Relaxed structures: Fm-3m SnTe(100) on I4/mmm K2MgH4(001)

4 cells of SnTe(100) on 5 of K2MgH4(001), with [01-1] along [2-10]; the film is strained by −0.5% and −0.5% in the plane and +0.3% along its normal. The learned potential PET-MAD placed the film on the substrate, for up to three pairs of terminations. DFT then relaxed up to 6 Å on each side of the interface, with the rest of the substrate held and the rest of the film rigid, and the same atoms of each slab alone.

The interface (60 H, 30 K, 15 Mg, 28 Sn and 28 Te atoms), relaxed in r2SCAN+rVV10:
161
Lattice="3.9862 7.9723 0 -7.9723 3.9862 0 0 0 53.76" pbc="T T F"
H -3.993 3.982 7.044
H -0.007 3.982 7.044
H -3.993 7.968 7.044
H -0.007 7.968 7.044
H 3.979 7.968 7.044
K -1.996 1.988 7.08
K -5.982 5.974 7.08
K -1.996 5.974 7.08
K 1.99 5.974 7.08
K -1.996 9.96 7.08
Mg -0.001 0 9.018
H -3.983 1.993 9.037
H 0.003 1.993 9.037
H -5.982 3.99 9.033
Mg -3.987 3.986 9.018
H -1.995 3.99 9.033
Mg -0.001 3.986 9.018
H 1.991 3.99 9.033
H -3.983 5.979 9.037
H 0.003 5.98 9.037
Mg -3.987 7.973 9.018
H -1.995 7.976 9.033
Mg -0.001 7.973 9.018
H 1.991 7.976 9.033
H -3.983 9.966 9.037
K -1.999 1.989 10.954
H -3.989 3.985 11.021
H -0.003 3.985 11.021
K -5.986 5.975 10.954
K -1.999 5.975 10.954
K 1.987 5.975 10.954
H -3.989 7.971 11.021
H -0.003 7.971 11.021
H 3.983 7.971 11.021
K -1.999 9.961 10.954
H -1.993 1.993 13.724
H -5.979 5.979 13.724
H -1.993 5.979 13.724
H 1.993 5.979 13.724
H -1.993 9.965 13.724
K 0 0 13.773
K -3.986 3.986 13.773
K 0 3.986 13.773
K -3.986 7.972 13.773
K 0 7.972 13.773
H -3.986 1.993 15.722
Mg -1.993 1.993 15.722
H 0 1.993 15.722
H -5.979 3.986 15.722
H -1.993 3.986 15.722
H 1.993 3.986 15.722
Mg -5.979 5.979 15.722
H -3.986 5.979 15.722
Mg -1.993 5.979 15.722
H 0 5.979 15.722
Mg 1.993 5.979 15.722
H -1.993 7.972 15.722
H 1.993 7.972 15.722
H -3.986 9.965 15.722
Mg -1.993 9.965 15.722
K 0 0 17.671
H -1.993 1.993 17.721
K -3.986 3.986 17.671
K 0 3.986 17.671
H -5.979 5.979 17.721
H -1.993 5.979 17.721
H 1.993 5.979 17.721
K -3.986 7.972 17.671
K 0 7.972 17.671
H -1.993 9.965 17.721
H 0.002 0.012 20.429
H -3.971 3.987 20.446
H -3.987 7.971 20.444
H 0.004 7.964 20.449
K -1.996 1.997 20.495
H -0.002 3.992 20.453
K -5.975 5.988 20.494
K -1.988 5.982 20.49
K 1.993 5.973 20.493
K -1.981 9.965 20.491
H -0.003 2.008 22.441
Mg -7.971 3.985 22.416
H -5.971 3.994 22.414
Mg -3.989 4.005 22.442
Mg -0.013 3.978 22.448
H -3.983 5.995 22.43
Mg -3.97 7.982 22.441
H -1.967 7.974 22.439
Mg 0.017 7.962 22.447
H 1.99 7.968 22.417
H -3.979 9.96 22.404
H -3.978 1.997 22.47
H -1.995 3.988 22.463
H 1.98 3.986 22.484
H 0.005 5.958 22.474
H -3.99 11.944 24.346
K -2.014 1.946 24.417
H -4.022 4.064 24.448
K -6.017 5.995 24.41
K -2.005 5.996 24.352
K 2.05 5.954 24.406
H -3.926 8.006 24.425
K -1.961 10.012 24.387
H 0.059 7.926 24.474
H -0.077 3.931 24.563
Te -3.821 2.207 27.699
Sn -0.704 3.334 27.669
Te -7.777 4.201 27.667
Te -5.786 8.178 27.698
Sn -4.759 5.173 27.788
Te -1.799 6.205 27.771
Sn 1.113 7.29 27.759
Sn -2.827 9.211 27.828
Sn -3.782 2.213 30.72
Te -0.806 3.197 30.735
Sn -7.791 4.224 30.663
Sn -5.805 8.191 30.72
Te -4.798 5.181 30.771
Sn -1.801 6.188 30.777
Te 1.179 7.182 30.757
Te -2.807 9.173 30.788
Te -3.802 2.192 33.984
Sn -0.813 3.188 33.984
Te -7.788 4.185 33.984
Sn -4.799 5.181 33.984
Te -1.809 6.178 33.984
Sn 1.181 7.175 33.984
Te -5.795 8.171 33.984
Sn -2.806 9.168 33.984
Sn -3.802 2.192 37.161
Te -0.813 3.188 37.161
Sn -7.788 4.185 37.161
Te -4.799 5.181 37.161
Sn -1.809 6.178 37.161
Te 1.181 7.175 37.161
Sn -5.795 8.171 37.161
Te -2.806 9.168 37.161
Te -3.802 2.192 40.338
Sn -0.813 3.188 40.338
Te -7.788 4.185 40.338
Sn -4.799 5.181 40.338
Te -1.809 6.178 40.338
Sn 1.181 7.175 40.338
Te -5.795 8.171 40.338
Sn -2.806 9.168 40.338
Sn -3.809 2.187 43.632
Te -0.822 3.175 43.567
Sn -7.795 4.18 43.632
Te -4.809 5.168 43.567
Sn -1.816 6.173 43.632
Te 1.171 7.161 43.567
Sn -5.802 8.166 43.632
Te -2.815 9.155 43.567
Sn -0.816 3.196 46.553
Sn -4.802 5.189 46.553
Sn 1.178 7.182 46.553
Sn -2.809 9.175 46.553
Te -3.809 2.18 46.66
Te -7.795 4.173 46.66
Te -1.816 6.166 46.66
Te -5.802 8.159 46.66

The strained slab of Fm-3m SnTe(100) alone (28 Sn and 28 Te atoms), relaxed in r2SCAN+rVV10:
56
Lattice="3.9862 7.9723 0 -7.9723 3.9862 0 0 0 32" pbc="T T F"
Te -3.802 2.219 6.524
Te -7.789 4.212 6.523
Te -1.809 6.205 6.524
Te -5.795 8.198 6.523
Sn -0.809 3.294 6.648
Sn -4.786 5.29 6.649
Sn 1.193 7.283 6.649
Sn -2.801 9.273 6.649
Sn -3.8 2.235 9.538
Sn -7.786 4.229 9.538
Sn -1.806 6.222 9.538
Sn -5.794 8.214 9.537
Te -0.814 3.206 9.618
Te -4.8 5.199 9.618
Te 1.18 7.193 9.618
Te -2.806 9.185 9.618
Te -3.795 2.236 12.824
Sn -0.805 3.233 12.824
Te -7.781 4.229 12.824
Sn -4.791 5.226 12.824
Te -1.802 6.223 12.824
Sn 1.188 7.219 12.824
Te -5.788 8.216 12.824
Sn -2.798 9.212 12.824
Sn -3.795 2.236 16.001
Te -0.805 3.233 16.001
Sn -7.781 4.229 16.001
Te -4.791 5.226 16.001
Sn -1.802 6.223 16.001
Te 1.188 7.219 16.001
Sn -5.788 8.216 16.001
Te -2.798 9.212 16.001
Te -3.795 2.236 19.178
Sn -0.805 3.233 19.178
Te -7.781 4.229 19.178
Sn -4.791 5.226 19.178
Te -1.802 6.223 19.178
Sn 1.188 7.219 19.178
Te -5.788 8.216 19.178
Sn -2.798 9.212 19.178
Te -0.815 3.22 22.407
Te -4.801 5.213 22.407
Te 1.178 7.206 22.407
Te -2.808 9.199 22.407
Sn -3.802 2.231 22.471
Sn -7.788 4.224 22.471
Sn -1.808 6.217 22.471
Sn -5.795 8.21 22.471
Sn -0.808 3.24 25.392
Sn -4.794 5.233 25.392
Sn 1.185 7.226 25.392
Sn -2.801 9.22 25.392
Te -3.802 2.224 25.499
Te -7.788 4.217 25.499
Te -1.809 6.21 25.499
Te -5.795 8.204 25.499
